Relaxed structures from a DFT study of these cases:
- the reaction C4H9S* + H2O → BuSH + OH* at a full inhibitor layer of butanethiol (bound by BuSH + OH* → C4H9S* + H2O; 3.3 per nm²) on amorphous HfO2 with 6.7 OH per nm²
- H2O adsorbed on a full inhibitor layer of butanethiol (bound by BuSH + OH* → C4H9S* + H2O; 3.3 per nm²) on amorphous HfO2 with 6.7 OH per nm²

They can include metastable forms and reference structures, such as a clean host or a free molecule. Learned potentials proposed many of the starting structures, and made any amorphous part.

A slab (C16H48Hf28O60S4), relaxed in r2SCAN+rVV10 with the first 49 atoms held:
156
Lattice="11.0452 0 0 -0.3012 10.8186 0 0 0 32.5" pbc="T T F"
H 3.936 6.808 6
O 4.147 7.473 6.655
H 0.503 1.544 7.021
H 2.618 3.776 7.005
O 1.034 0.885 7.479
O 1.971 3.436 7.627
H 6.892 8.544 7.691
O 1.544 9.102 7.869
O 9.528 8.735 8.066
Hf 3.057 7.979 8.209
H 4.377 10.627 8.22
O 2.018 6.307 8.3
O 4.565 9.685 8.312
O 6.901 8.257 8.61
Hf -0.088 9.996 8.559
O 10.165 4.413 8.75
Hf 2.333 1.742 8.914
O 4.261 1.958 8.916
Hf 1.026 4.792 8.981
H 6.879 6.044 8.958
O 9.872 0.572 9.287
O 6.962 5.309 9.578
O 7.571 2.533 9.751
Hf 8.725 8.243 9.782
O 1.72 0.124 9.932
Hf 5.617 9.168 10.042
O 1.548 3.061 10.13
Hf 8.717 4.309 10.109
O 3.958 7.954 10.117
Hf 5.618 2.347 10.356
O 9.403 6.454 10.389
O 10.53 9.066 10.431
O 5.564 0.263 10.567
Hf 8.797 1.012 10.78
O 7.66 9.826 10.836
O 0.983 5.385 10.872
O 5.046 4.194 10.951
O 6.887 7.56 10.973
O 9.74 2.813 11.216
Hf 6.206 5.764 11.69
O 1.466 8.172 11.661
Hf 0.733 10.249 11.7
Hf -0.152 6.857 11.828
Hf 0.517 3.438 11.92
O 7.726 4.499 11.956
O 4.279 2.079 12.061
O 6.846 1.814 12.203
Hf 3.387 7.977 12.179
O 5.192 9.052 12.168
O 9.96 0.187 12.266
O 1.006 1.488 12.346
O 4.18 6.15 12.364
O 10.263 5.042 12.586
O 2.806 10.182 12.592
Hf 5.137 0.316 12.679
Hf 7.377 8.716 12.737
Hf 4.014 3.955 12.815
O 9.392 8.12 12.796
O 2.036 4.131 13.206
O 6.827 6.866 13.402
O 6.664 10.45 13.546
Hf 7.384 3.185 13.591
O 5.773 4.383 13.621
O 0.426 9.889 13.707
O 0.397 6.85 13.894
Hf 10.775 1.075 13.983
O -0.031 3.15 14.177
O 8.84 1.794 14.283
O 3.049 8.062 14.264
O 3.77 2.764 14.548
O 4.432 0.149 14.644
Hf 10.276 5.125 14.563
Hf 10.131 8.612 14.736
Hf 2.236 10.078 14.727
O 8.279 4.737 14.824
O 7.896 8.704 14.92
O 1.587 1.14 15.041
O 6.472 1.934 15.048
Hf 7.885 0.259 15.16
Hf 1.891 3.288 15.183
H 4.891 7.513 15.176
Hf 7.509 6.655 15.271
Hf 1.884 6.826 15.404
O 9.581 10.536 15.353
O 3.287 5.199 15.451
O 9.52 6.829 15.59
O 0.802 5.062 15.837
O 5.476 7.079 15.825
O 0.911 8.591 15.821
Hf 4.643 1.706 15.987
H 6.321 3.617 16.652
O 5.369 3.619 16.805
O 0.282 2.739 16.894
Hf 4.525 5.543 16.919
O 2.955 2.64 16.97
O 3.014 7.078 17.166
S 3.089 10.381 17.23
H 1.103 0.232 17.302
H 8.217 3.908 17.298
S 6.776 0.495 17.44
H 0.741 2.085 17.443
H 0.242 3.55 17.42
H 3.104 7.97 17.544
H 3.035 3.278 17.713
H 5.628 9.077 17.671
S 7.063 5.984 17.766
C 1.514 10.774 18.083
C 7.941 4.438 18.216
H 0.901 8.733 18.232
H 7.284 9.213 18.278
C 6.3 9.689 18.275
H 9.955 5.161 18.463
H 9.974 10.277 18.501
H 2.003 0.823 18.724
H 9.742 2.598 18.849
H 7.225 3.816 18.759
C 0.937 9.613 18.877
C 9.18 4.67 19.066
S 3.48 4.932 19.134
H 4.989 3.027 19.184
H 9.774 7.917 19.262
C 10.566 9.93 19.358
C 9.688 3.349 19.645
H 0.772 3.851 19.666
H 4.757 7.932 19.681
H 1.585 9.37 19.727
C 5.763 9.834 19.687
H 4.844 10.43 19.659
C 4.461 3.61 19.944
H 8.949 5.365 19.88
C 9.882 8.724 19.991
H 10.593 10.764 20.069
C -0.009 3.485 20.341
H 6.384 7.867 20.311
C 5.472 8.474 20.312
H 6.482 10.391 20.3
H 3.745 2.943 20.434
H 8.945 2.968 20.352
H 8.885 8.976 20.359
H 6.109 4.88 20.478
H 0.324 2.53 20.753
H 6.766 2.468 20.843
H 10.462 8.336 20.832
C 5.443 4.159 20.966
H -0.065 4.201 21.165
C 6.261 3.052 21.622
H 4.896 4.723 21.73
C 4.917 8.583 21.724
H 3.995 9.171 21.736
H 5.586 2.352 22.128
H 7.968 4.291 22.126
H 4.688 7.599 22.136
H 5.63 9.072 22.392
C 7.282 3.593 22.614
H 7.878 2.794 23.057
H 6.79 4.134 23.425

A slab (C16H48Hf28O60S4), relaxed in r2SCAN+rVV10 with the first 49 atoms held:
156
Lattice="11.0452 0 0 -0.3012 10.8186 0 0 0 32.5" pbc="T T F"
H 3.936 6.808 6
O 4.147 7.473 6.655
H 0.503 1.544 7.021
H 2.618 3.776 7.005
O 1.034 0.885 7.479
O 1.971 3.436 7.627
H 6.892 8.544 7.691
O 1.544 9.102 7.869
O 9.528 8.735 8.066
Hf 3.057 7.979 8.209
H 4.377 10.627 8.22
O 2.018 6.307 8.3
O 4.565 9.685 8.312
O 6.901 8.257 8.61
Hf -0.088 9.996 8.559
O 10.165 4.413 8.75
Hf 2.333 1.742 8.914
O 4.261 1.958 8.916
Hf 1.026 4.792 8.981
H 6.879 6.044 8.958
O 9.872 0.572 9.287
O 6.962 5.309 9.578
O 7.571 2.533 9.751
Hf 8.725 8.243 9.782
O 1.72 0.124 9.932
Hf 5.617 9.168 10.042
O 1.548 3.061 10.13
Hf 8.717 4.309 10.109
O 3.958 7.954 10.117
Hf 5.618 2.347 10.356
O 9.403 6.454 10.389
O 10.53 9.066 10.431
O 5.564 0.263 10.567
Hf 8.797 1.012 10.78
O 7.66 9.826 10.836
O 0.983 5.385 10.872
O 5.046 4.194 10.951
O 6.887 7.56 10.973
O 9.74 2.813 11.216
Hf 6.206 5.764 11.69
O 1.466 8.172 11.661
Hf 0.733 10.249 11.7
Hf -0.152 6.857 11.828
Hf 0.517 3.438 11.92
O 7.726 4.499 11.956
O 4.279 2.079 12.061
O 6.846 1.814 12.203
Hf 3.387 7.977 12.179
O 5.192 9.052 12.168
O 9.961 0.187 12.266
O 1.006 1.489 12.348
O 4.179 6.15 12.365
O 10.264 5.041 12.587
O 2.805 10.182 12.592
Hf 5.138 0.317 12.678
Hf 7.376 8.716 12.737
Hf 4.013 3.955 12.815
O 9.392 8.119 12.796
O 2.034 4.131 13.207
O 6.823 6.868 13.402
O 6.664 10.45 13.545
Hf 7.384 3.186 13.591
O 5.772 4.383 13.618
O 0.427 9.889 13.707
O 0.396 6.852 13.896
Hf 10.776 1.075 13.985
O -0.032 3.15 14.185
O 8.84 1.795 14.282
O 3.05 8.062 14.266
O 3.77 2.764 14.547
O 4.432 0.15 14.641
Hf 10.275 5.127 14.565
Hf 10.131 8.611 14.736
Hf 2.236 10.078 14.726
O 8.277 4.741 14.823
O 7.896 8.704 14.92
O 1.587 1.141 15.041
O 6.474 1.933 15.044
Hf 7.886 0.26 15.159
Hf 1.892 3.287 15.187
H 4.885 7.505 15.175
Hf 7.506 6.66 15.273
Hf 1.885 6.827 15.407
O 9.581 10.535 15.352
O 3.289 5.201 15.455
O 9.519 6.83 15.594
O 0.804 5.065 15.835
O 5.471 7.076 15.826
O 0.912 8.592 15.823
Hf 4.647 1.706 15.984
H 6.333 3.621 16.666
O 5.378 3.622 16.796
O 0.286 2.758 16.928
Hf 4.523 5.539 16.926
O 2.963 2.639 16.966
H 8.194 3.933 17.226
O 3.007 7.07 17.178
S 3.096 10.381 17.229
H 1.142 0.311 17.285
S 6.774 0.498 17.439
H 0.251 3.592 17.418
H 0.767 2.132 17.488
H 3.092 7.961 17.559
H 3.046 3.274 17.713
H 5.62 9.082 17.67
S 7.064 5.996 17.771
C 1.834 0.005 18.074
C 8.013 4.471 18.161
H 9.947 5.419 18.222
H 0.811 8.817 18.227
H 7.277 9.213 18.273
C 6.295 9.693 18.273
H 9.978 10.475 18.466
H 2.052 0.866 18.714
H 7.377 3.851 18.798
H 9.865 3.795 18.924
C 9.338 4.756 18.851
C 0.894 9.699 18.868
S 3.486 4.886 19.137
H 5.167 3.131 19.163
H 9.643 8.146 19.273
C 10.542 10.11 19.334
H 4.794 7.916 19.705
H 1.52 9.426 19.725
C 5.762 9.839 19.686
H 4.832 10.417 19.658
C 4.516 3.579 19.917
H 10.919 0.137 20.028
C 9.78 8.966 19.985
H 8.67 6.281 20.212
H 3.832 2.799 20.265
C 9.214 5.333 20.253
H 0.16 6.196 20.311
H 6.428 7.891 20.323
C 5.503 8.478 20.325
H 8.791 9.28 20.325
H 6.473 10.415 20.29
H 5.956 4.942 20.748
H 10.321 8.568 20.847
H 8.604 4.652 20.857
C 10.575 5.529 20.905
H 6.948 2.692 20.983
H 0.064 4.58 20.997
C 5.329 4.108 21.087
C 6.2 3.022 21.714
C 4.957 8.591 21.741
H 4.65 4.521 21.841
H 4.012 9.139 21.752
H 5.584 2.141 21.928
H 10.483 5.958 21.905
H 4.775 7.606 22.174
H 5.656 9.123 22.392
H 7.469 4.396 22.818
C 6.885 3.489 22.991
H 7.559 2.729 23.389
H 6.147 3.72 23.763

A slab (C16H46Hf28O59S4), relaxed in r2SCAN+rVV10 with the first 49 atoms held:
153
Lattice="11.0452 0 0 -0.3012 10.8186 0 0 0 32.5" pbc="T T F"
H 3.936 6.808 6
O 4.147 7.473 6.655
H 0.503 1.544 7.021
H 2.618 3.776 7.005
O 1.034 0.885 7.479
O 1.971 3.436 7.627
H 6.892 8.544 7.691
O 1.544 9.102 7.869
O 9.528 8.735 8.066
Hf 3.057 7.979 8.209
H 4.377 10.627 8.22
O 2.018 6.307 8.3
O 4.565 9.685 8.312
O 6.901 8.257 8.61
Hf -0.088 9.996 8.559
O 10.165 4.413 8.75
Hf 2.333 1.742 8.914
O 4.261 1.958 8.916
Hf 1.026 4.792 8.981
H 6.879 6.044 8.958
O 9.872 0.572 9.287
O 6.962 5.309 9.578
O 7.571 2.533 9.751
Hf 8.725 8.243 9.782
O 1.72 0.124 9.932
Hf 5.617 9.168 10.042
O 1.548 3.061 10.13
Hf 8.717 4.309 10.109
O 3.958 7.954 10.117
Hf 5.618 2.347 10.356
O 9.403 6.454 10.389
O 10.53 9.066 10.431
O 5.564 0.263 10.567
Hf 8.797 1.012 10.78
O 7.66 9.826 10.836
O 0.983 5.385 10.872
O 5.046 4.194 10.951
O 6.887 7.56 10.973
O 9.74 2.813 11.216
Hf 6.206 5.764 11.69
O 1.466 8.172 11.661
Hf 0.733 10.249 11.7
Hf -0.152 6.857 11.828
Hf 0.517 3.438 11.92
O 7.726 4.499 11.956
O 4.279 2.079 12.061
O 6.846 1.814 12.203
Hf 3.387 7.977 12.179
O 5.192 9.052 12.168
O 9.964 0.188 12.263
O 1.004 1.498 12.358
O 4.178 6.15 12.358
O 10.279 5.031 12.605
O 2.801 10.185 12.59
Hf 5.128 0.315 12.682
Hf 7.376 8.717 12.737
Hf 4.023 3.962 12.802
O 9.396 8.116 12.798
O 2.039 4.135 13.184
O 6.818 6.872 13.398
O 6.657 10.449 13.546
Hf 7.379 3.183 13.595
O 5.774 4.391 13.614
O 0.424 9.896 13.71
O 0.402 6.842 13.904
Hf 10.773 1.071 13.993
O 8.836 1.797 14.291
O -0.03 3.14 14.254
O 3.043 8.066 14.267
O 3.784 2.765 14.53
O 4.42 0.148 14.647
Hf 10.282 5.125 14.586
Hf 10.132 8.612 14.739
Hf 2.222 10.08 14.746
O 8.281 4.744 14.806
O 7.898 8.705 14.916
O 6.455 1.928 15.042
O 1.569 1.161 15.057
Hf 1.926 3.314 15.139
Hf 7.875 0.258 15.162
H 4.896 7.539 15.197
Hf 7.509 6.66 15.266
O 3.305 5.217 15.42
Hf 1.891 6.817 15.409
O 9.574 10.535 15.353
O 9.523 6.831 15.597
O 0.821 5.019 15.848
O 5.486 7.098 15.837
O 0.916 8.592 15.817
Hf 4.62 1.704 15.993
H 6.293 3.581 16.704
O 5.334 3.602 16.8
O 2.854 2.691 16.938
Hf 4.539 5.542 16.916
H 8.148 3.867 17.065
O 3.015 7.067 17.169
S 3.08 10.435 17.232
S 6.761 0.502 17.434
H 1.206 0.578 17.481
H 3.081 7.94 17.589
H 2.934 3.297 17.704
S 7.084 5.931 17.729
H 5.606 9.089 17.654
H 10.27 2.786 17.941
C 7.995 4.367 18.028
H 9.972 5.231 18.101
H 0.784 8.915 18.094
C 1.881 0.082 18.18
H 7.261 9.217 18.268
C 6.279 9.695 18.264
H 7.355 3.734 18.646
H 9.987 10.543 18.591
C 9.337 4.571 18.704
C 0.905 9.707 18.837
H 2.196 0.823 18.917
C 10.031 3.227 18.919
H 4.942 2.946 19.089
H 9.663 8.119 19.131
S 3.593 4.959 19.161
H 0.961 4.044 19.291
H 9.331 2.531 19.397
C 10.573 10.072 19.391
H 4.733 7.931 19.639
H 1.539 9.307 19.638
H 4.82 10.432 19.647
H 9.188 5.075 19.666
C 5.737 9.833 19.674
C 0.249 3.358 19.753
H 0.745 2.393 19.875
C 4.532 3.562 19.892
C 9.827 8.855 19.924
H 10.975 0.007 20.18
H 6.282 4.736 20.31
H 6.352 7.86 20.288
C 5.44 8.467 20.283
H 8.851 9.128 20.332
H 6.455 10.382 20.295
H 6.857 2.274 20.413
H 3.803 2.955 20.437
H 0.018 3.744 20.749
H 10.394 8.361 20.717
C 5.648 4.005 20.825
C 6.492 2.821 21.291
H 8.328 3.925 21.615
H 5.224 4.53 21.687
C 4.865 8.562 21.688
H 3.943 9.149 21.693
H 5.857 2.116 21.839
H 4.631 7.572 22.085
C 7.669 3.244 22.159
H 5.569 9.043 22.372
H 8.265 2.386 22.474
H 7.329 3.764 23.058

A slab (C12H38Hf28O60S3), relaxed in r2SCAN+rVV10 with the first 49 atoms held:
141
Lattice="11.0452 0 0 -0.3012 10.8186 0 0 0 32.5" pbc="T T F"
H 3.936 6.808 6
O 4.147 7.473 6.655
H 0.503 1.544 7.021
H 2.618 3.776 7.005
O 1.034 0.885 7.479
O 1.971 3.436 7.627
H 6.892 8.544 7.691
O 1.544 9.102 7.869
O 9.528 8.735 8.066
Hf 3.057 7.979 8.209
H 4.377 10.627 8.22
O 2.018 6.307 8.3
O 4.565 9.685 8.312
O 6.901 8.257 8.61
Hf -0.088 9.996 8.559
O 10.165 4.413 8.75
Hf 2.333 1.742 8.914
O 4.261 1.958 8.916
Hf 1.026 4.792 8.981
H 6.879 6.044 8.958
O 9.872 0.572 9.287
O 6.962 5.309 9.578
O 7.571 2.533 9.751
Hf 8.725 8.243 9.782
O 1.72 0.124 9.932
Hf 5.617 9.168 10.042
O 1.548 3.061 10.13
Hf 8.717 4.309 10.109
O 3.958 7.954 10.117
Hf 5.618 2.347 10.356
O 9.403 6.454 10.389
O 10.53 9.066 10.431
O 5.564 0.263 10.567
Hf 8.797 1.012 10.78
O 7.66 9.826 10.836
O 0.983 5.385 10.872
O 5.046 4.194 10.951
O 6.887 7.56 10.973
O 9.74 2.813 11.216
Hf 6.206 5.764 11.69
O 1.466 8.172 11.661
Hf 0.733 10.249 11.7
Hf -0.152 6.857 11.828
Hf 0.517 3.438 11.92
O 7.726 4.499 11.956
O 4.279 2.079 12.061
O 6.846 1.814 12.203
Hf 3.387 7.977 12.179
O 5.192 9.052 12.168
O 9.956 0.181 12.261
O 0.99 1.496 12.348
O 4.179 6.15 12.363
O 10.279 5.046 12.604
O 2.788 10.184 12.584
Hf 5.144 0.316 12.661
Hf 7.385 8.709 12.739
Hf 4.022 3.96 12.809
O 9.401 8.118 12.814
O 2.037 4.13 13.18
O 6.819 6.864 13.4
O 6.687 10.452 13.529
Hf 7.374 3.173 13.607
O 5.772 4.38 13.631
O 0.425 9.896 13.723
O 0.41 6.856 13.917
Hf 10.747 1.066 13.984
O -0.051 3.145 14.22
O 8.814 1.782 14.311
O 3.055 8.076 14.277
O 3.767 2.755 14.53
O 4.454 0.121 14.583
Hf 10.284 5.129 14.582
O 8.287 4.734 14.809
Hf 10.139 8.62 14.757
Hf 2.239 10.101 14.758
O 7.883 8.692 14.926
O 1.529 1.18 15.029
O 6.448 1.906 15.068
Hf 1.903 3.292 15.125
Hf 7.837 0.238 15.176
H 4.898 7.51 15.228
Hf 7.508 6.645 15.267
O 3.317 5.223 15.395
Hf 1.896 6.83 15.403
O 9.548 10.527 15.354
O 9.524 6.831 15.599
O 0.831 5.014 15.832
O 5.485 7.054 15.859
O 0.953 8.616 15.855
Hf 4.558 1.629 15.976
H 6.238 3.487 16.681
O 2.997 10.77 16.686
H 10.454 2.774 16.772
O 5.285 3.53 16.827
O 2.796 2.62 16.949
Hf 4.529 5.473 16.908
H 8.064 3.74 17.142
O 3.004 6.998 17.191
H 2.6 0.256 17.277
S 6.533 0.401 17.419
H 5.477 8.937 17.626
H 9.299 1.831 17.71
H 2.91 3.254 17.691
H 9.975 5.207 17.668
S 7.076 5.861 17.716
C 10.265 2.341 17.76
H -0.017 1.581 17.935
H 2.856 7.582 17.938
C 8.048 4.344 18.054
C 5.726 9.721 18.344
C 9.472 4.668 18.478
C 10.281 3.42 18.839
H 7.519 3.785 18.83
H 7.622 8.821 18.804
H 4.803 10.008 18.854
H 0.267 3.733 19.031
S 3.521 4.891 19.144
H 5.019 2.989 19.183
H 9.449 5.353 19.33
C 6.773 9.259 19.341
H 9.902 2.997 19.776
H 5.696 7.439 19.773
H 7.161 10.122 19.893
C 4.562 3.615 19.954
H 6.236 4.918 20.27
C 6.2 8.241 20.323
H 3.885 2.986 20.538
H 6.929 2.496 20.634
H 8.011 7.102 20.623
C 5.639 4.206 20.849
H 5.429 8.728 20.931
C 7.272 7.642 21.221
C 6.547 3.132 21.442
H 8.323 4.365 21.581
H 5.172 4.789 21.651
H 7.8 8.419 21.779
H 6.847 6.941 21.94
H 5.959 2.473 22.09
C 7.713 3.724 22.223
H 8.359 2.948 22.634
H 7.358 4.339 23.054
